Crystal record: CdMg2Zn2STe4 (Cm)

This crystal was modelled from CdZn4STe4 (Imm2; itself a constructed crystal) by replacing 50% of the Zn by Mg in an ordered pattern.

Our DFT code relaxed the cell in HSE06, with our DFT code's soft PAW datasets, plane waves to 420 eV, Gaussian smearing of 0.02 eV, and energies, forces and stresses corrected to twice the k-points along each axis by r2SCAN's change. A copy was also relaxed with r2SCAN (our DFT code).

Computing times, on virtual CPUs of a shared AMD EPYC server
Method | k-points | One run
HSE06 (our DFT code) | 4×4×4 | 91 s on 4 CPUs
r2SCAN (our DFT code) | 6×6×6 | 2 min on 2 CPUs
r2SCAN+rVV10 (our DFT code) | 6×6×6 | 2.1 min on 2 CPUs
HSE12 (our DFT code) | 4×4×4 | 86 s on 4 CPUs
One run is the wall time to compute the 10-atom cell from scratch, at fixed geometry with those k-points, plus any analysis of its bands, orbitals and charges, which differs between methods. Semilocal runs correct the energies, forces and stresses of HSE06 (our DFT code) and HSE12 (our DFT code) for a coarse k-mesh, and a single run's time leaves them out.

Spin-orbit coupling is left out of the properties listed below, though the crystal holds Te. The formation energy's elemental references include the S8 molecule. The HSE06 k-mesh is coarse, which can put its gap about 0.05 eV off.

{"space_group": "Cm (No. 8)", "abc_angstrom": [22.712, 4.388, 6.228], "angles": [90, 105.51, 90], "sites": [["S", "2a", 0.4963, 0, 0.2211], ["Zn", "2a", 0.2027, 0, 0.1531], ["Mg", "2a", 0.7989, 0, 0.7468], ["Zn", "2a", 0.4085, 0, 0.3555], ["Mg", "2a", 0.5889, 0, 0.5348], ["Cd", "2a", 0.9992, 0, 0.9954], ["Te", "2a", 0.1013, 0, 0.8166], ["Te", "2a", 0.9037, 0, 0.5954], ["Te", "2a", 0.3049, 0, 0.0224], ["Te", "2a", 0.6956, 0, 0.3881]]}

At 0 K, HSE06 finds no imaginary vibration at the zone centre. Its HSE06 energy of mixing from CdZn4STe4 and CdMg4STe4 in the Imm2 structure is +8 meV/atom.

Method | Band gap (eV) | Formation energy (eV/atom) | Volume per atom (Å³)
HSE06 | 2.19 | −0.825 | 29.90
r2SCAN | 1.83 | −0.816 | 29.72

In HSE06 the gap is nearly direct. Local-orbital LDA in the program CP2K disagrees on the band gap, giving 1.08 eV. SG4 in the program VASP disagrees on the formation energy, giving −0.555 eV/atom.